Relaxed surfaces of Ta2CdC (P-3m1)

Miller indices refer to the conventional cell with roughly a = 3.1 Å, c = 14.7 Å. A slab's termination, or an adsorbate's site, needn't be the most stable one. Unless it was free, the lattice is the bulk crystal's, which may come from another functional.

A (0001) slab (2 C, 2 Cd and 4 Ta atoms), relaxed in r2SCAN:
8
Lattice="3.1144 0 0 -1.5572 2.6972 0 0 0 27.1734" pbc="T T F"
Cd 1.557 0.899 7.452
Ta 0 1.798 9.892
C 0 0 11.107
Ta 1.557 0.899 12.346
Ta 0 1.798 14.827
C 0 0 16.066
Ta 1.557 0.899 17.281
Cd 0 1.798 19.722
